Relaxed structures: Fm-3m BaSe(100) on F-43m SiC(100)

4 cells of BaSe(100) on 10 of SiC(100), with [01-1] along [02-1]; the film is strained by +4.1% and +4.1% in the plane and −1.3% along its normal. The learned potential PET-MAD placed the film on the substrate, for up to three pairs of terminations. DFT then relaxed up to 6 Å on each side of the interface, with the rest of the substrate held and the rest of the film rigid, and the same atoms of each slab alone.

The interface (24 Ba, 90 C, 24 Se and 90 Si atoms), relaxed in r2SCAN+rVV10:
228
Lattice="-3.0762 9.2285 0 -9.2285 -3.0762 0 0 0 51.2" pbc="T T F"
C -4.616 0.035 6.607
C -7.692 3.111 6.607
C -1.539 3.111 6.607
C -10.768 6.187 6.607
C -4.616 6.187 6.607
Si -9.495 0.005 7.764
Si -5.89 0.003 7.766
Si -3.343 0.005 7.764
Si -8.966 3.08 7.766
Si -6.419 3.081 7.764
Si -2.813 3.08 7.766
Si -12.042 6.156 7.766
Si -9.495 6.157 7.764
Si -5.89 6.156 7.766
Si -3.343 6.157 7.764
C -9.232 -1.535 8.815
C -6.149 -1.536 8.815
C -9.225 1.54 8.815
C -6.156 1.541 8.815
C -3.073 1.54 8.815
C -9.232 4.617 8.815
C -6.149 4.617 8.815
C -3.08 4.617 8.815
C -6.156 7.693 8.815
C -3.073 7.693 8.815
Si -7.69 -1.525 9.913
Si -7.69 1.529 9.915
Si -1.538 1.529 9.915
Si -10.766 1.551 9.913
Si -4.614 1.551 9.913
Si -10.766 4.606 9.915
Si -7.69 4.627 9.913
Si -4.614 4.605 9.915
Si -7.69 7.682 9.915
Si -4.614 7.704 9.913
C -7.69 0.002 10.993
C -4.616 0.002 10.988
C -1.538 0.002 10.993
C -10.767 3.078 10.993
C -7.692 3.078 10.988
C -4.614 3.078 10.993
C -1.54 3.078 10.988
C -10.768 6.154 10.988
C -7.69 6.154 10.993
C -4.616 6.154 10.988
Si -9.23 0 12.084
Si -6.152 0 12.085
Si -3.078 0 12.084
Si 0 0 12.085
Si -9.228 3.077 12.085
Si -6.154 3.076 12.084
Si -3.076 3.077 12.085
Si -9.23 6.153 12.084
Si -6.152 6.153 12.085
Si -3.078 6.153 12.084
C -9.229 -1.538 13.163
C -6.152 -1.538 13.163
C -9.229 1.538 13.163
C -6.152 1.538 13.163
C -3.076 1.538 13.163
C -9.229 4.614 13.163
C -6.152 4.614 13.163
C -3.076 4.614 13.163
C -6.152 7.69 13.163
C -3.076 7.69 13.163
Si -7.69 -1.538 14.251
Si -4.614 -1.538 14.251
Si -7.69 1.538 14.251
Si -4.614 1.538 14.251
Si -1.538 1.538 14.251
Si -10.767 4.614 14.251
Si -7.69 4.614 14.251
Si -4.614 4.614 14.251
Si -1.538 4.614 14.251
Si -4.614 7.69 14.251
C -7.69 0 15.338
C -4.614 0 15.338
C -1.538 0 15.338
C -10.767 3.076 15.338
C -7.69 3.076 15.338
C -4.614 3.076 15.338
C -1.538 3.076 15.338
C -10.767 6.152 15.338
C -7.69 6.152 15.338
C -4.614 6.152 15.338
Si -9.229 0 16.426
Si -6.152 0 16.426
Si -3.076 0 16.426
Si 0 0 16.426
Si -9.229 3.076 16.426
Si -6.152 3.076 16.426
Si -3.076 3.076 16.426
Si -9.229 6.152 16.426
Si -6.152 6.152 16.426
Si -3.076 6.152 16.426
C -9.229 -1.538 17.514
C -6.152 -1.538 17.514
C -9.229 1.538 17.514
C -6.152 1.538 17.514
C -3.076 1.538 17.514
C -9.229 4.614 17.514
C -6.152 4.614 17.514
C -3.076 4.614 17.514
C -6.152 7.69 17.514
C -3.076 7.69 17.514
Si -7.69 -1.538 18.601
Si -4.614 -1.538 18.601
Si -7.69 1.538 18.601
Si -4.614 1.538 18.601
Si -1.538 1.538 18.601
Si -10.767 4.614 18.601
Si -7.69 4.614 18.601
Si -4.614 4.614 18.601
Si -1.538 4.614 18.601
Si -4.614 7.69 18.601
C -7.69 0 19.689
C -4.614 0 19.689
C -1.538 0 19.689
C -10.767 3.076 19.689
C -7.69 3.076 19.689
C -4.614 3.076 19.689
C -1.538 3.076 19.689
C -10.767 6.152 19.689
C -7.69 6.152 19.689
C -4.614 6.152 19.689
Si -9.233 -0.002 20.776
Si -6.154 0.008 20.78
Si -3.073 0.009 20.781
Si -9.228 3.075 20.774
Si -6.152 3.083 20.782
Si -3.07 3.076 20.791
Si -3.072 6.141 20.79
Si -9.228 6.157 20.767
Si -6.147 6.159 20.776
Si -3.08 9.217 20.773
C -9.248 -1.55 21.847
C -9.221 4.62 21.842
C -6.147 -1.534 21.851
C -9.233 1.537 21.862
C -6.158 1.55 21.879
C -3.073 1.544 21.889
C -6.136 4.626 21.864
C -3.053 4.601 21.904
C -6.144 7.703 21.859
C -3.073 7.68 21.871
Si -7.707 -1.571 22.903
Si -4.602 -1.513 22.942
Si -10.742 4.602 22.939
Si -7.689 4.663 22.931
Si -10.725 1.522 23.007
Si -1.526 1.512 22.98
Si -7.712 1.56 22.959
Si -4.624 1.554 22.973
Si -4.604 4.613 22.974
Si -4.619 7.686 22.961
C -7.725 -0.035 23.967
C -4.616 0.026 24.04
C -7.717 3.143 24
C -10.76 6.138 23.988
C -7.679 6.21 24.027
C -4.604 6.151 24.046
C -1.533 -0.023 24.085
C -1.491 3.037 24.124
C -10.722 3.062 24.08
C -4.617 3.079 24.089
Si -6.213 -0.1 25.04
Si -9.135 -0.286 25.15
Si -6.21 3.139 25.113
Si -6.146 6.147 25.126
Si -9.242 6.222 25.13
Si -3.064 6.168 25.124
Si -3.023 9.03 25.136
Si -3.096 0.003 25.165
Si -3.069 3.077 25.178
Si -9.182 3.417 25.155
C -6.47 1.551 26.132
C -9.148 -1.789 26.276
C -2.88 4.609 26.305
C -9.262 4.809 26.28
C -6.363 7.709 26.302
Se -8.426 1.547 26.638
Se -8.007 -1.858 27.939
Ba -7.142 5.33 27.949
Ba -5.287 -0.016 27.972
Ba -11.401 4.047 27.973
Se -4.042 4.398 27.961
Se -5.337 8.085 28.018
Ba -1.682 2.265 28.081
Ba -7.335 -2.208 31.176
Ba -2.511 -0.814 31.237
Se -5.623 0.803 31.195
Ba -4.114 3.95 31.185
Se -7.275 5.379 31.243
Ba -8.683 2.299 31.338
Se -1.11 2.4 31.314
Se -2.449 6.976 31.283
Se -7.189 -2.267 34.491
Se -2.575 -0.729 34.491
Ba -5.651 0.809 34.491
Se -8.727 2.347 34.491
Ba -1.037 2.347 34.491
Se -4.113 3.885 34.491
Ba -7.189 5.423 34.491
Ba -2.575 6.962 34.491
Ba -7.189 -2.267 37.753
Ba -2.575 -0.729 37.753
Se -5.651 0.809 37.753
Ba -8.727 2.347 37.753
Se -1.037 2.347 37.753
Ba -4.113 3.885 37.753
Se -7.189 5.423 37.753
Se -2.575 6.962 37.753
Se -7.194 -2.27 41.03
Se -2.58 -0.732 41.03
Ba -5.647 0.809 41.037
Se -8.732 2.344 41.03
Ba -1.032 2.347 41.037
Se -4.118 3.882 41.03
Ba -7.185 5.423 41.037
Ba -2.57 6.962 41.037
Ba -7.191 -2.276 44.212
Ba -2.577 -0.738 44.212
Se -5.655 0.801 44.243
Ba -8.729 2.338 44.212
Se -1.041 2.339 44.243
Ba -4.115 3.877 44.212
Se -7.193 5.416 44.243
Se -2.579 6.954 44.243

The strained slab of Fm-3m BaSe(100) alone (24 Ba and 24 Se atoms), relaxed in r2SCAN+rVV10:
48
Lattice="-3.0762 9.2285 0 -9.2285 -3.0762 0 0 0 30.24" pbc="T T F"
Se -6.854 -2.179 6.994
Ba -9.928 -0.644 7.031
Se -2.24 -0.641 6.994
Ba -5.313 0.894 7.031
Se -8.392 2.435 6.994
Ba -11.466 3.97 7.031
Se -3.778 3.973 6.994
Ba -6.851 5.508 7.031
Ba -6.851 -2.176 10.207
Se -9.93 -0.636 10.217
Ba -2.237 -0.638 10.207
Se -5.316 0.902 10.217
Ba -8.389 2.438 10.207
Se -11.468 3.978 10.217
Ba -3.775 3.976 10.207
Se -6.854 5.516 10.217
Se -6.85 -2.172 13.493
Ba -9.927 -0.634 13.493
Se -2.236 -0.634 13.493
Ba -5.312 0.904 13.493
Se -8.389 2.442 13.493
Ba -11.465 3.98 13.493
Se -3.774 3.98 13.493
Ba -6.85 5.518 13.493
Ba -6.85 -2.172 16.756
Se -9.927 -0.634 16.756
Ba -2.236 -0.634 16.756
Se -5.312 0.904 16.756
Ba -8.389 2.442 16.756
Se -11.465 3.98 16.756
Ba -3.774 3.98 16.756
Se -6.85 5.518 16.756
Se -6.856 -2.176 20.032
Ba -9.922 -0.634 20.04
Se -2.241 -0.638 20.032
Ba -5.308 0.904 20.04
Se -8.394 2.439 20.032
Ba -11.46 3.98 20.04
Se -3.78 3.977 20.032
Ba -6.846 5.518 20.04
Ba -6.852 -2.181 23.214
Se -9.931 -0.642 23.246
Ba -2.238 -0.643 23.214
Se -5.316 0.896 23.246
Ba -8.39 2.433 23.214
Se -11.469 3.972 23.246
Ba -3.776 3.971 23.214
Se -6.855 5.51 23.246

The interface (24 Ba, 90 C, 24 Se and 90 Si atoms), relaxed in r2SCAN+rVV10:
228
Lattice="-3.0762 9.2285 0 -9.2285 -3.0762 0 0 0 53.76" pbc="T T F"
Si -7.7 -1.528 7.375
Si -4.624 1.548 7.375
Si -7.7 4.625 7.375
Si -1.548 4.625 7.375
Si -4.624 7.701 7.375
C -7.69 -2.406 9.015
C -7.691 -0.663 9.018
C -4.614 0.67 9.015
C -10.767 2.413 9.018
C -4.614 2.413 9.018
C -7.69 3.746 9.015
C -1.538 3.746 9.015
C -7.691 5.489 9.018
C -4.614 6.822 9.015
C -4.614 8.565 9.018
Si -9.229 -3.072 9.955
Si -9.23 0.002 9.956
Si -6.152 0.005 9.955
Si -3.078 0.002 9.956
Si -9.229 3.081 9.955
Si -6.154 3.078 9.956
Si -3.076 3.081 9.955
Si -9.23 6.155 9.956
Si -6.152 6.157 9.955
Si -3.078 6.155 9.956
C -9.31 -1.535 11.061
C -6.07 -1.535 11.059
C -9.147 1.541 11.059
C -6.234 1.541 11.061
C -2.994 1.541 11.059
C -9.31 4.617 11.061
C -6.07 4.617 11.059
C -3.158 4.617 11.061
C -6.234 7.693 11.061
C -2.994 7.693 11.059
Si -7.691 -1.536 12.122
Si -4.615 1.541 12.122
Si -7.691 4.617 12.122
Si -1.539 4.617 12.122
Si -4.615 7.693 12.122
Si -4.615 -1.536 12.192
Si -7.691 1.54 12.192
Si -1.538 1.54 12.192
Si -10.767 4.616 12.192
Si -4.615 4.616 12.192
C -7.691 -0.013 13.242
C -4.615 0.017 13.241
C -1.538 -0.013 13.242
C -10.767 3.063 13.242
C -7.691 3.093 13.241
C -4.615 3.063 13.242
C -1.538 3.093 13.241
C -7.691 6.139 13.242
C -10.767 6.169 13.241
C -4.615 6.169 13.241
Si -9.229 0 14.328
Si -6.152 0 14.328
Si -3.076 0 14.328
Si 0 0 14.328
Si -9.229 3.076 14.328
Si -6.152 3.076 14.328
Si -3.076 3.076 14.328
Si -9.229 6.152 14.328
Si -6.152 6.152 14.328
Si -3.076 6.152 14.328
C -9.229 -1.538 15.415
C -6.152 -1.538 15.415
C -9.229 1.538 15.415
C -6.152 1.538 15.415
C -3.076 1.538 15.415
C -9.229 4.614 15.415
C -6.152 4.614 15.415
C -3.076 4.614 15.415
C -6.152 7.69 15.415
C -3.076 7.69 15.415
Si -7.69 -1.538 16.503
Si -4.614 -1.538 16.503
Si -7.69 1.538 16.503
Si -4.614 1.538 16.503
Si -1.538 1.538 16.503
Si -10.767 4.614 16.503
Si -7.69 4.614 16.503
Si -4.614 4.614 16.503
Si -1.538 4.614 16.503
Si -4.614 7.69 16.503
C -7.69 0 17.59
C -4.614 0 17.59
C -1.538 0 17.59
C -10.767 3.076 17.59
C -7.69 3.076 17.59
C -4.614 3.076 17.59
C -1.538 3.076 17.59
C -10.767 6.152 17.59
C -7.69 6.152 17.59
C -4.614 6.152 17.59
Si -9.229 0 18.678
Si -6.152 0 18.678
Si -3.076 0 18.678
Si 0 0 18.678
Si -9.229 3.076 18.678
Si -6.152 3.076 18.678
Si -3.076 3.076 18.678
Si -9.229 6.152 18.678
Si -6.152 6.152 18.678
Si -3.076 6.152 18.678
C -9.229 -1.538 19.765
C -6.152 -1.538 19.765
C -9.229 1.538 19.765
C -6.152 1.538 19.765
C -3.076 1.538 19.765
C -9.229 4.614 19.765
C -6.152 4.614 19.765
C -3.076 4.614 19.765
C -6.152 7.69 19.765
C -3.076 7.69 19.765
Si -7.69 -1.538 20.853
Si -4.614 -1.538 20.853
Si -7.69 1.538 20.853
Si -4.614 1.538 20.853
Si -1.538 1.538 20.853
Si -10.767 4.614 20.853
Si -7.69 4.614 20.853
Si -4.614 4.614 20.853
Si -1.538 4.614 20.853
Si -4.614 7.69 20.853
C -7.705 -0.006 21.937
C -4.608 -0.007 21.921
C -7.688 3.061 21.939
C -4.628 3.093 21.93
C -7.698 6.16 21.924
C -4.596 6.164 21.944
C -1.54 -0.003 21.959
C -10.783 3.07 21.959
C -1.515 3.087 21.952
C -10.763 6.151 21.961
Si -6.15 -0.008 22.979
Si -3.094 0.003 23.037
Si -9.228 3.024 23.018
Si -6.154 3.076 23.038
Si -3.082 3.131 22.992
Si -9.21 6.159 23.043
Si -6.156 6.175 22.982
Si -9.211 -0.008 23.082
Si -3.085 6.17 23.091
Si -3.075 9.217 23.055
C -3.113 1.628 24.019
C -6.125 -1.462 24.12
C -6.151 1.462 24.075
C -9.202 4.537 24.051
C -6.153 4.699 24.065
C -6.177 7.636 24.129
C -9.206 -1.592 24.181
C -9.209 1.536 24.203
C -3.094 4.606 24.174
C -3.097 7.739 24.221
Si -1.616 1.536 25.1
Si -7.677 4.629 25.145
Si -4.616 1.553 25.157
Si -10.679 4.591 25.181
Si -4.676 4.676 25.236
Si -7.617 -1.514 25.267
Si -4.602 -1.514 25.279
Si -7.607 1.498 25.271
Si -1.556 4.602 25.298
Si -4.715 7.686 25.326
C -2.25 0.059 26.131
C -6.977 3.1 26.103
C -5.308 3.08 26.084
C -3.878 0.11 26.204
C -10.066 6.138 26.152
C -8.389 6.126 26.168
C -7.748 -0.007 26.392
C -1.666 2.93 26.351
C -10.678 3.113 26.358
C -4.568 6.136 26.406
Si -9.323 -0.057 27.244
Si -3.01 6.385 27.217
Si -2.807 1.296 27.442
Si -9.266 5.173 27.532
Si -6.107 3.479 27.69
Ba -6.069 -1.002 28.506
Se -2.741 7.215 29.337
Se -9.366 -0.156 29.494
Ba -8.477 3.165 29.924
Ba -2.387 -0.228 30.101
Ba -4.279 4.469 30.055
Se -5.498 1.558 30.196
Se -6.989 6.226 30.219
Se -8.647 3.078 33.238
Ba -10.031 -0.014 33.305
Se -2.332 0.055 33.299
Ba -5.536 1.46 33.303
Ba -11.624 4.643 33.337
Se -3.883 4.623 33.276
Ba -7.144 6.184 33.313
Se -7.108 -1.568 33.373
Ba -7.029 -1.532 36.562
Se -10.105 0.006 36.562
Ba -2.414 0.006 36.562
Se -5.491 1.544 36.562
Ba -8.567 3.083 36.562
Se -11.643 4.621 36.562
Ba -3.953 4.621 36.562
Se -7.029 6.159 36.562
Se -7.029 -1.532 39.824
Ba -10.105 0.006 39.824
Se -2.414 0.006 39.824
Ba -5.491 1.544 39.824
Se -8.567 3.083 39.824
Ba -11.643 4.621 39.824
Se -3.953 4.621 39.824
Ba -7.029 6.159 39.824
Ba -7.024 -1.532 43.108
Se -10.11 0.003 43.101
Ba -2.41 0.006 43.108
Se -5.496 1.541 43.101
Ba -8.562 3.083 43.108
Se -11.648 4.617 43.101
Ba -3.948 4.621 43.108
Se -7.034 6.155 43.101
Se -7.033 -1.54 46.314
Ba -10.106 -0.002 46.283
Se -2.418 -0.002 46.314
Ba -5.492 1.536 46.283
Se -8.571 3.075 46.314
Ba -11.645 4.612 46.283
Se -3.957 4.613 46.314
Ba -7.03 6.15 46.283
